Relaxed surfaces of ScGeSe (P4/nmm)

Miller indices refer to the conventional cell with roughly a = 3.7 Å, c = 8.5 Å. A slab's termination, or an adsorbate's site, needn't be the most stable one. Unless it was free, the lattice is the bulk crystal's, which may come from another functional.

A (001) slab with N added as an adsorbate (4 Ge, 1 N, 4 Sc and 4 Se atoms), relaxed in RPBE with the first 8 atoms held:
13
Lattice="3.7582 3.7582 0 -3.7582 3.7582 0 0 0 21.4274" pbc="T T F"
Se -0.94 2.819 6.066
Se 2.819 2.819 6.066
Sc 0.94 0.94 7.017
Sc 0.94 4.698 7.017
Ge -0.94 0.94 9.464
Ge -2.819 2.819 9.464
Ge 0.94 2.819 9.464
Ge -0.94 4.698 9.464
Sc -1.107 2.846 11.938
Sc -0.773 6.604 11.938
N -2.819 3.844 12.537
Se 0.94 4.638 12.919
Se 0.94 1.695 13.456

A (001) slab with N added as an adsorbate (4 Ge, 1 N, 4 Sc and 4 Se atoms), relaxed in RPBE with the first 8 atoms held:
13
Lattice="3.7582 3.7582 0 -3.7582 3.7582 0 0 0 21.4274" pbc="T T F"
Se -0.94 2.819 6.066
Se 2.819 2.819 6.066
Sc 0.94 0.94 7.017
Sc 0.94 4.698 7.017
Ge -0.94 0.94 9.464
Ge -2.819 2.819 9.464
Ge 0.94 2.819 9.464
Ge -0.94 4.698 9.464
Sc -0.94 2.782 11.903
Sc 2.819 2.855 11.903
N -0.94 0.94 12.737
Se -2.499 4.698 13.198
Se 0.62 4.698 13.198

A (001) slab with C added as an adsorbate (1 C, 4 Ge, 4 Sc and 4 Se atoms), relaxed in RPBE with the first 8 atoms held:
13
Lattice="3.7582 3.7582 0 -3.7582 3.7582 0 0 0 21.4274" pbc="T T F"
Se -0.94 2.819 6.066
Se 2.819 2.819 6.066
Sc 0.94 0.94 7.017
Sc 0.94 4.698 7.017
Ge -0.94 0.94 9.464
Ge -2.819 2.819 9.464
Ge 0.94 2.819 9.464
Ge -0.94 4.698 9.464
Sc -0.94 2.819 11.72
Sc 2.819 2.819 11.72
Se 0.94 0.94 12.652
Se 0.94 4.698 12.764
C 0.94 0.94 14.471

A (001) slab with C added as an adsorbate (1 C, 4 Ge, 4 Sc and 4 Se atoms), relaxed in RPBE with the first 8 atoms held:
13
Lattice="3.7582 3.7582 0 -3.7582 3.7582 0 0 0 21.4274" pbc="T T F"
Se -0.94 2.819 6.066
Se 2.819 2.819 6.066
Sc 0.94 0.94 7.017
Sc 0.94 4.698 7.017
Ge -0.94 0.94 9.464
Ge -2.819 2.819 9.464
Ge 0.94 2.819 9.464
Ge -0.94 4.698 9.464
Sc 2.819 2.819 11.702
Sc -0.94 2.819 12.02
Se 0.94 0.94 13.116
Se 0.94 4.698 13.116
C 2.819 2.819 13.846

A (001) slab with C added as an adsorbate (1 C, 4 Ge, 4 Sc and 4 Se atoms), relaxed in RPBE with the first 8 atoms held:
13
Lattice="3.7582 3.7582 0 -3.7582 3.7582 0 0 0 21.4274" pbc="T T F"
Se -0.94 2.819 6.066
Se 2.819 2.819 6.066
Sc 0.94 0.94 7.017
Sc 0.94 4.698 7.017
Ge -0.94 0.94 9.464
Ge -2.819 2.819 9.464
Ge 0.94 2.819 9.464
Ge -0.94 4.698 9.464
C 3.67 3.67 10.985
Sc -1.016 2.742 11.779
Sc 2.432 2.432 12.158
Se 0.58 0.58 12.767
Se 0.703 4.461 13.017

A (102) slab (10 Ge, 10 Sc and 10 Se atoms), relaxed in r2SCAN+rVV10:
30
Lattice="3.687 0 0 0 11.2951 0 0 0 27.8195" pbc="T T F"
Ge 2.765 5.585 7.378
Se 2.765 7.988 7.432
Sc 2.765 2.893 7.931
Se 0.922 1.027 8.146
Ge 0.922 4.798 9.028
Sc 0.922 7.637 9.338
Sc 2.765 0.628 10.302
Ge 2.765 3.543 10.572
Se 0.922 9.981 10.854
Se 2.765 7.093 11.169
Ge 0.922 2.262 11.888
Sc 0.922 5.255 12.066
Sc 2.765 9.38 12.94
Ge 2.765 1.091 13.225
Se 0.922 7.547 13.833
Se 2.765 4.675 13.987
Ge 0.922 11.13 14.595
Sc 0.922 2.841 14.879
Sc 2.765 6.966 15.754
Ge 2.765 9.959 15.931
Se 0.922 5.128 16.65
Se 2.765 2.241 16.966
Ge 0.922 8.678 17.248
Sc 0.922 0.298 17.518
Sc 2.765 4.585 18.481
Ge 2.765 7.424 18.791
Se 2.765 11.195 19.673
Sc 0.922 9.328 19.889
Se 0.922 4.234 20.388
Ge 0.922 6.636 20.442

A (111) slab (10 Ge, 10 Sc and 10 Se atoms), relaxed in r2SCAN+rVV10:
30
Lattice="5.2142 0 0 2.6071 8.9443 0 0 0 25.9656" pbc="T T F"
Se 2.607 2.392 7.438
Sc 5.214 2.173 7.756
Ge 3.86 8.12 7.992
Ge 6.568 8.12 7.992
Se 5.214 4.827 8.079
Sc 2.607 5.43 8.651
Sc 2.607 1.163 10.032
Se 5.214 1.991 10.268
Ge 3.895 7.445 10.452
Ge 6.534 7.445 10.452
Se 2.607 3.94 10.776
Sc 5.214 4.823 11.03
Sc 5.214 0.327 12.469
Se 2.607 1.153 12.694
Ge 3.916 6.664 12.983
Ge 6.512 6.664 12.983
Se 5.214 3.232 13.272
Sc 2.607 4.058 13.496
Sc 5.214 8.506 14.936
Se 5.214 0.444 15.189
Ge 3.895 5.884 15.514
Ge 6.534 5.884 15.514
Se 2.607 2.394 15.698
Sc 5.214 3.222 15.933
Sc 2.607 7.899 17.314
Se 5.214 8.502 17.886
Ge 3.86 5.209 17.974
Ge 6.568 5.209 17.974
Sc 2.607 2.212 18.21
Se 5.214 1.992 18.527

A (221) slab (16 Ge, 16 Sc and 16 Se atoms), relaxed in r2SCAN+rVV10:
48
Lattice="5.2142 0 0 2.6071 17.3092 0 0 0 25.2095" pbc="T T F"
Se 2.605 11.256 7.845
Ge 5.213 0.092 7.966
Se 5.212 13.686 7.998
Sc 5.213 11.006 8.164
Sc 2.606 14.127 8.626
Ge 1.26 8.099 8.731
Ge 3.958 8.101 8.731
Se 5.213 2.469 8.899
Sc 2.606 1.768 9.275
Se 2.606 4.719 9.297
Sc 5.213 5.56 9.727
Ge 3.946 16.437 9.953
Ge 6.479 16.44 9.951
Sc 2.607 10.266 10.547
Se 5.214 11.127 10.683
Se 2.607 13.104 10.941
Sc 5.214 14.014 10.967
Ge 1.29 7.73 11.243
Ge 3.926 7.73 11.243
Sc 5.213 1.268 11.603
Se 2.606 2.184 11.769
Se 5.213 4.282 11.997
Sc 2.606 5.18 12.081
Ge 3.89 16.132 12.604
Ge 6.538 16.131 12.605
Sc 5.215 9.773 13.129
Se 2.608 10.671 13.213
Se 5.216 12.769 13.441
Sc 2.609 13.685 13.607
Ge 1.317 7.223 13.966
Ge 3.895 7.223 13.967
Sc 2.607 0.939 14.242
Se 5.215 1.85 14.269
Se 2.607 3.826 14.526
Sc 5.214 4.687 14.662
Ge 3.949 15.822 15.258
Ge 6.483 15.825 15.257
Sc 2.609 9.393 15.482
Se 5.216 10.234 15.912
Sc 5.216 13.185 15.935
Se 2.608 12.484 16.31
Ge 1.348 6.854 16.478
Ge 3.863 6.852 16.479
Sc 5.215 0.826 16.583
Sc 2.609 3.947 17.045
Se 2.609 1.267 17.211
Ge 2.608 14.861 17.243
Se 5.216 3.697 17.364

A (114) slab (14 Ge, 14 Sc and 14 Se atoms), relaxed in r2SCAN+rVV10:
42
Lattice="5.2142 0 0 0 13.4891 0 0 0 28.153" pbc="T T F"
Se 0 2.4 7.552
Sc 2.607 2.619 8.345
Ge 1.348 5.236 9.032
Ge 3.866 5.236 9.032
Se 2.607 0.162 9.074
Sc 0 0.929 9.876
Se 0 8.04 10.203
Sc 2.607 7.782 10.381
Se 0 11.808 10.646
Ge 1.309 3.43 10.859
Ge 3.905 3.43 10.859
Sc 2.607 12.46 11.435
Sc 0 5.804 11.946
Se 2.607 9.837 12.187
Ge 1.301 1.387 12.527
Ge 3.913 1.387 12.527
Se 2.607 6.392 12.506
Sc 0 10.43 12.966
Sc 2.607 3.831 13.549
Se 0 7.862 13.911
Ge 1.302 12.869 14.076
Ge 3.912 12.869 14.076
Se 0 4.388 14.242
Sc 2.607 8.418 14.604
Sc 0 1.819 15.187
Se 2.607 5.857 15.647
Ge 1.301 10.862 15.626
Ge 3.913 10.862 15.626
Se 2.607 2.412 15.966
Sc 0 6.446 16.207
Sc 2.607 13.278 16.718
Ge 1.309 8.819 17.294
Ge 3.905 8.819 17.294
Se 0 0.441 17.507
Sc 2.607 4.467 17.772
Se 0 4.209 17.95
Sc 0 11.321 18.277
Ge 1.348 7.013 19.121
Ge 3.866 7.013 19.121
Se 2.607 12.087 19.079
Sc 2.607 9.631 19.808
Se 0 9.849 20.601

A (221) slab (16 Ge, 16 Sc and 16 Se atoms), relaxed in r2SCAN+rVV10 with the first 19 atoms held:
48
Lattice="5.2142 0 0 2.6071 17.3092 0 0 0 24.8468" pbc="T T F"
Se 2.607 4.682 10.468
Sc 5.214 5.488 10.591
Ge 3.911 16.524 10.953
Ge 6.518 16.524 10.953
Sc 2.607 10.25 11.316
Se 5.214 11.056 11.439
Se 2.607 13.14 11.756
Sc 5.214 13.947 11.879
Ge 1.304 7.673 12.242
Ge 3.911 7.673 12.242
Sc 5.214 1.399 12.605
Se 2.607 2.205 12.728
Se 5.214 4.289 13.045
Sc 2.607 5.096 13.168
Ge 3.911 16.131 13.531
Ge 6.518 16.131 13.531
Sc 5.214 9.857 13.893
Se 2.607 10.664 14.016
Se 5.214 12.748 14.334
Se 2.607 2.807 7.375
Se 5.214 5.281 7.624
Sc 5.214 2.565 7.695
Sc 2.607 5.778 8.217
Ge 3.864 16.878 8.424
Ge 6.564 16.878 8.424
Se 2.607 11.324 8.608
Sc 5.214 10.833 8.936
Se 5.214 13.583 9.013
Sc 2.607 14.277 9.411
Ge 1.301 8.042 9.691
Ge 3.914 8.042 9.691
Sc 2.607 1.769 10.069
Se 5.214 2.661 10.202
Sc 2.607 13.607 14.412
Ge 1.304 7.28 14.896
Ge 3.91 7.28 14.896
Sc 2.607 1.1 15.065
Se 5.214 1.746 15.468
Sc 5.214 4.613 15.629
Se 2.607 3.855 15.741
Ge 3.959 15.848 16.096
Ge 6.469 15.848 16.096
Sc 2.607 9.502 16.351
Se 5.214 10.251 16.784
Sc 5.214 12.936 16.84
Se 2.607 12.733 17.134
Ge 1.305 6.855 17.376
Ge 3.909 6.855 17.376

A (110) slab (20 Ge, 20 Sc and 20 Se atoms), relaxed in r2SCAN+rVV10:
60
Lattice="5.2142 0 0 0 17.1117 0 0 0 27.9356" pbc="T T F"
Ge 1.304 0 7.584
Ge 3.911 0 7.584
Se 2.607 5.5 8.502
Se 0 11.612 8.502
Se 0 3.243 8.592
Se 2.607 13.869 8.592
Sc 2.607 2.571 8.856
Sc 0 14.541 8.856
Sc 0 5.91 8.985
Sc 2.607 11.201 8.985
Ge 1.304 0 10.072
Ge 3.911 0 10.072
Ge 1.304 8.556 10.121
Ge 3.911 8.556 10.121
Sc 2.607 6.173 11.338
Sc 0 10.939 11.338
Sc 0 2.383 11.354
Se 2.607 3.251 11.354
Se 0 5.287 11.434
Se 2.607 11.825 11.434
Se 0 13.861 11.354
Sc 2.607 14.728 11.354
Ge 1.304 8.556 12.648
Ge 3.911 8.556 12.648
Ge 1.304 0 12.686
Ge 3.911 0 12.686
Sc 2.607 2.383 13.921
Sc 0 14.728 13.921
Se 0 3.223 13.972
Se 2.607 5.333 13.963
Sc 0 6.173 14.015
Sc 2.607 10.939 14.015
Se 0 11.778 13.963
Se 2.607 13.889 13.972
Ge 1.304 8.556 15.25
Ge 3.911 8.556 15.25
Ge 1.304 0 15.287
Ge 3.911 0 15.287
Se 2.607 3.269 16.502
Se 0 13.843 16.502
Sc 0 2.383 16.597
Se 0 5.305 16.581
Sc 2.607 6.173 16.582
Sc 0 10.939 16.582
Se 2.607 11.807 16.581
Sc 2.607 14.729 16.597
Ge 1.304 0 17.814
Ge 3.911 0 17.814
Ge 1.304 8.556 17.863
Ge 3.911 8.556 17.863
Sc 2.607 2.646 18.95
Sc 0 14.466 18.95
Sc 0 5.985 19.08
Sc 2.607 11.127 19.08
Se 2.607 5.313 19.344
Se 0 11.799 19.344
Se 0 3.056 19.434
Se 2.607 14.056 19.434
Ge 1.304 8.556 20.352
Ge 3.911 8.556 20.352

A (106) slab (16 Ge, 16 Sc and 16 Se atoms), relaxed in r2SCAN+rVV10 with the first 20 atoms held:
48
Lattice="3.687 0 0 0 23.7191 0 0 0 28.2285" pbc="T T F"
Ge 2.765 22.507 11.787
Ge 0.922 20.787 12.452
Sc 0.922 3.095 12.703
Se 2.765 5.109 12.799
Se 0.922 11.027 12.77
Sc 2.765 13.041 12.866
Ge 2.765 19.068 13.117
Ge 0.922 17.349 13.782
Sc 0.922 23.375 14.033
Se 2.765 1.67 14.129
Se 0.922 7.589 14.1
Sc 2.765 9.602 14.196
Ge 2.765 15.629 14.447
Ge 0.922 13.91 15.112
Se 0.922 4.15 15.43
Sc 0.922 19.937 15.363
Sc 2.765 6.163 15.526
Se 2.765 21.95 15.459
Ge 2.765 12.19 15.777
Ge 0.922 10.471 16.442
Se 0.922 1.057 7.35
Sc 2.765 2.821 7.99
Ge 2.765 5.525 8.715
Se 0.922 21.313 8.677
Sc 2.765 23.298 9.016
Ge 0.922 4.051 9.834
Se 2.765 7.625 9.931
Se 0.922 17.859 9.995
Sc 2.765 19.905 10.239
Ge 2.765 2.196 10.607
Ge 0.922 0.473 11.197
Se 0.922 14.408 11.316
Sc 0.922 6.43 11.434
Sc 2.765 16.478 11.547
Sc 0.922 16.499 16.681
Sc 2.765 2.828 16.794
Se 2.765 18.57 16.912
Ge 2.765 8.786 17.032
Ge 0.922 7.063 17.621
Sc 0.922 13.073 17.99
Se 2.765 15.119 18.234
Se 0.922 1.634 18.297
Ge 2.765 5.208 18.394
Sc 0.922 9.68 19.213
Ge 0.922 3.733 19.513
Se 2.765 11.664 19.551
Sc 0.922 6.437 20.238
Se 2.765 8.202 20.878

A (106) slab (24 Ge, 24 Sc and 24 Se atoms), relaxed in r2SCAN+rVV10 with the first 20 atoms held:
72
Lattice="3.687 0 0 0 23.7191 0 0 0 33.5484" pbc="T T F"
Ge 2.765 15.629 14.447
Ge 0.922 13.91 15.112
Se 0.922 4.15 15.43
Sc 0.922 19.937 15.363
Sc 2.765 6.163 15.526
Se 2.765 21.95 15.459
Ge 2.765 12.19 15.777
Ge 0.922 10.471 16.442
Sc 0.922 16.498 16.693
Se 0.922 0.711 16.76
Se 2.765 18.511 16.789
Sc 2.765 2.725 16.856
Ge 2.765 8.752 17.107
Ge 0.922 7.032 17.772
Sc 0.922 13.059 18.023
Se 2.765 15.073 18.119
Se 0.922 20.991 18.09
Sc 2.765 23.005 18.185
Ge 2.765 5.313 18.437
Ge 0.922 3.593 19.102
Se 0.922 0.955 7.35
Sc 2.765 2.715 7.99
Ge 2.765 5.395 8.722
Se 0.922 21.246 8.695
Sc 2.765 23.224 9.029
Ge 0.922 3.931 9.854
Se 2.765 7.491 9.899
Se 0.922 17.834 9.996
Sc 2.765 19.864 10.257
Ge 2.765 2.102 10.616
Ge 0.922 0.38 11.207
Se 0.922 14.43 11.314
Sc 0.922 6.339 11.454
Sc 2.765 16.471 11.549
Ge 2.765 22.434 11.835
Ge 0.922 20.717 12.506
Se 0.922 11.032 12.618
Sc 0.922 2.99 12.732
Se 2.765 5.01 12.835
Sc 2.765 13.094 12.873
Ge 2.765 19.026 13.122
Ge 0.922 17.329 13.792
Se 0.922 7.694 13.912
Sc 0.922 23.337 14.058
Se 2.765 1.629 14.176
Sc 2.765 9.75 14.198
Sc 0.922 9.473 19.351
Se 0.922 17.594 19.372
Sc 2.765 19.604 19.49
Se 2.765 11.528 19.636
Ge 2.765 1.894 19.756
Ge 0.922 0.197 20.426
Sc 0.922 6.129 20.676
Se 0.922 14.213 20.713
Sc 2.765 16.233 20.816
Se 2.765 8.19 20.931
Ge 2.765 22.225 21.042
Ge 0.922 20.507 21.713
Sc 0.922 2.751 21.999
Sc 2.765 12.883 22.094
Se 2.765 4.792 22.235
Ge 2.765 18.843 22.341
Ge 0.922 17.121 22.933
Sc 0.922 23.078 23.291
Se 2.765 1.388 23.552
Se 0.922 11.732 23.649
Ge 2.765 15.291 23.694
Sc 0.922 19.717 24.519
Ge 0.922 13.828 24.827
Se 2.765 21.695 24.853
Sc 0.922 16.508 25.559
Se 2.765 18.267 26.198

A (113) slab (12 Ge, 12 Sc and 12 Se atoms), relaxed in r2SCAN+rVV10:
36
Lattice="5.2142 0 0 2.6071 11.5921 0 0 0 26.9474" pbc="T T F"
Se 5.214 3.198 7.476
Sc 2.607 3.529 8.242
Ge 3.86 6.22 8.546
Ge 6.568 6.22 8.546
Se 2.607 1.199 9.318
Se 5.214 9.106 9.397
Sc 2.607 8.885 9.597
Sc 5.214 2.089 9.965
Ge 1.315 4.637 10.623
Ge 3.899 4.637 10.623
Se 2.607 11.161 11.108
Sc 5.214 7.114 11.396
Sc 2.607 0.241 11.826
Se 2.607 7.776 11.881
Ge 1.302 2.794 12.565
Ge 3.913 2.794 12.565
Se 5.214 9.415 13.093
Sc 2.607 5.37 13.238
Sc 2.607 10.056 13.709
Se 5.214 6.012 13.855
Ge 1.306 1.04 14.383
Ge 3.909 1.04 14.383
Sc 5.214 3.594 15.121
Se 2.607 7.65 15.067
Sc 5.214 8.313 15.552
Se 2.607 4.265 15.839
Ge 3.899 10.79 16.324
Ge 6.529 10.79 16.324
Sc 2.607 1.745 16.982
Sc 2.607 6.542 17.351
Se 5.214 2.636 17.629
Se 5.214 6.321 17.551
Ge 3.86 9.207 18.402
Ge 6.568 9.207 18.402
Sc 5.214 0.305 18.706
Se 2.607 0.636 19.471

A (105) slab (14 Ge, 14 Sc and 14 Se atoms), relaxed in r2SCAN+rVV10 with the first 18 atoms held:
42
Lattice="3.687 0 0 0 20.3238 0 0 0 27.8058" pbc="T T F"
Ge 2.765 16.401 11.963
Se 0.922 8.355 12.143
Sc 2.765 10.37 12.106
Sc 0.922 0.435 12.595
Se 2.765 2.451 12.559
Ge 0.922 14.729 12.739
Ge 2.765 13.056 13.515
Se 0.922 5.01 13.695
Sc 2.765 7.026 13.659
Sc 0.922 17.415 14.147
Se 2.765 19.43 14.111
Ge 0.922 11.384 14.291
Ge 2.765 9.712 15.067
Se 0.922 1.666 15.247
Sc 2.765 3.682 15.211
Sc 0.922 14.07 15.699
Se 2.765 16.086 15.663
Ge 0.922 8.04 15.843
Se 0.922 18.371 7.391
Sc 2.765 20.171 7.914
Ge 2.765 2.592 8.454
Se 0.922 15 8.94
Sc 2.765 17.006 9.151
Se 2.765 4.768 9.528
Ge 0.922 1.2 9.675
Se 0.922 11.636 10.47
Sc 2.765 13.706 10.587
Ge 2.765 19.724 10.569
Sc 0.922 3.678 11.11
Ge 0.922 18.041 11.265
Ge 2.765 6.4 16.541
Sc 2.765 0.438 16.695
Ge 0.922 4.716 17.237
Sc 0.922 10.734 17.219
Se 2.765 12.805 17.336
Ge 2.765 2.917 18.131
Se 0.922 19.672 18.278
Sc 0.922 7.435 18.655
Se 2.765 9.44 18.866
Ge 0.922 1.525 19.351
Sc 0.922 4.269 19.892
Se 2.765 6.069 20.415

A (105) slab (22 Ge, 22 Sc and 22 Se atoms), relaxed in r2SCAN+rVV10 with the first 18 atoms held:
66
Lattice="3.687 0 0 0 20.3238 0 0 0 34.0144" pbc="T T F"
Ge 2.765 9.712 15.067
Se 0.922 1.666 15.247
Sc 2.765 3.682 15.211
Sc 0.922 14.07 15.699
Se 2.765 16.086 15.663
Ge 0.922 8.04 15.843
Ge 2.765 6.368 16.619
Sc 2.765 0.337 16.763
Se 0.922 18.645 16.799
Se 2.765 12.741 17.215
Sc 0.922 10.726 17.252
Ge 0.922 4.695 17.395
Ge 2.765 3.023 18.171
Sc 2.765 17.317 18.315
Se 0.922 15.301 18.351
Sc 0.922 7.381 18.804
Se 2.765 9.397 18.767
Ge 0.922 1.351 18.947
Se 0.922 18.288 7.388
Sc 2.765 20.082 7.916
Ge 2.765 2.475 8.474
Se 0.922 14.958 8.954
Sc 2.765 16.952 9.161
Se 2.765 4.644 9.512
Ge 0.922 1.093 9.701
Se 0.922 11.643 10.47
Sc 2.765 13.686 10.604
Ge 2.765 19.642 10.577
Sc 0.922 3.596 11.14
Ge 0.922 17.958 11.278
Se 0.922 8.334 11.984
Ge 2.765 16.343 12.016
Sc 2.765 10.401 12.11
Sc 0.922 0.335 12.632
Se 2.765 2.359 12.604
Ge 0.922 14.67 12.791
Se 0.922 5.103 13.507
Ge 2.765 13.022 13.522
Sc 2.765 7.171 13.653
Sc 0.922 17.379 14.174
Se 2.765 19.394 14.161
Ge 0.922 11.376 14.298
Ge 2.765 20.01 19.716
Sc 2.765 14.007 19.84
Se 0.922 11.993 19.854
Sc 0.922 3.892 20.361
Se 2.765 5.96 20.507
Ge 0.922 18.365 20.492
Ge 2.765 16.717 21.223
Se 0.922 8.704 21.41
Sc 2.765 10.728 21.382
Sc 0.922 0.661 21.905
Se 2.765 2.728 22.031
Ge 0.922 15.044 21.999
Ge 2.765 13.429 22.737
Sc 2.765 7.467 22.874
Ge 0.922 11.744 23.437
Sc 0.922 17.701 23.411
Se 2.765 19.744 23.545
Ge 2.765 9.969 24.313
Se 0.922 6.419 24.503
Sc 0.922 14.435 24.854
Se 2.765 16.429 25.061
Ge 0.922 8.588 25.541
Sc 0.922 11.304 26.099
Se 2.765 13.099 26.627

A (112) slab (10 Ge, 10 Sc and 10 Se atoms), relaxed in r2SCAN+rVV10:
30
Lattice="5.2142 0 0 0 10.0195 0 0 0 26.0313" pbc="T T F"
Se 2.602 1.409 7.575
Sc 5.209 1.675 7.987
Ge 5.202 8.561 8.241
Se 5.211 4.074 8.895
Sc 2.603 4.631 9.672
Ge 1.418 7.301 9.719
Ge 3.784 7.284 9.709
Sc 2.604 9.975 9.956
Se 5.211 0.714 10.312
Se 2.606 2.548 11.265
Sc 5.213 3.333 11.755
Ge 1.287 5.977 11.863
Ge 3.922 5.979 11.865
Sc 5.213 8.587 12.108
Se 2.607 9.373 12.543
Se 0 1.169 13.489
Sc 2.608 1.955 13.923
Ge 1.32 4.564 14.168
Ge 3.899 4.563 14.166
Sc 2.608 7.208 14.276
Se 0.001 7.993 14.767
Se 2.61 9.827 15.719
Sc 0.004 0.567 16.075
Ge 1.19 3.24 16.313
Ge 4.037 3.258 16.322
Sc 0.004 5.91 16.359
Se 2.61 6.468 17.137
Ge 2.619 1.98 17.79
Sc 2.612 8.867 18.044
Se 0.005 9.133 18.457

A (210) slab (14 Ge, 14 Sc and 14 Se atoms), relaxed in r2SCAN+rVV10:
42
Lattice="8.2444 0 0 0 8.5559 0 0 0 25.6178" pbc="T T F"
Se 3.642 3.24 7.22
Ge 8.205 1.037 7.724
Sc 3.782 5.799 7.749
Se 6.294 5.496 8.03
Sc 5.974 2.732 8.329
Ge 1.991 8.163 8.271
Se 0.397 3.206 8.986
Ge 4.437 0.09 9.063
Sc 0.33 6.118 9.308
Sc 2.852 2.374 9.835
Ge 7.024 8.488 9.834
Se 2.839 5.263 10.021
Se 5.342 3.281 10.744
Ge 1.281 8.543 10.722
Sc 5.365 6.224 10.765
Sc 7.853 2.358 11.518
Ge 3.717 8.522 11.516
Se 7.814 5.323 11.625
Ge 6.187 0.094 12.309
Se 2.053 3.188 12.378
Sc 2.076 6.187 12.465
Sc 4.52 2.368 13.153
Se 4.542 5.368 13.24
Ge 0.408 8.462 13.309
Se 7.026 3.233 13.993
Ge 2.879 0.034 14.102
Sc 6.987 6.198 14.1
Ge 5.315 0.013 14.895
Sc 1.231 2.332 14.852
Se 1.254 5.274 14.873
Se 3.757 3.293 15.596
Ge 7.816 0.067 15.784
Sc 3.744 6.182 15.783
Sc 6.266 2.438 16.31
Se 6.198 5.349 16.632
Ge 2.159 8.466 16.555
Ge 4.604 0.393 17.347
Sc 0.621 5.824 17.289
Se 0.302 3.06 17.588
Sc 2.813 2.757 17.868
Ge 6.635 7.519 17.893
Se 2.953 5.316 18.398
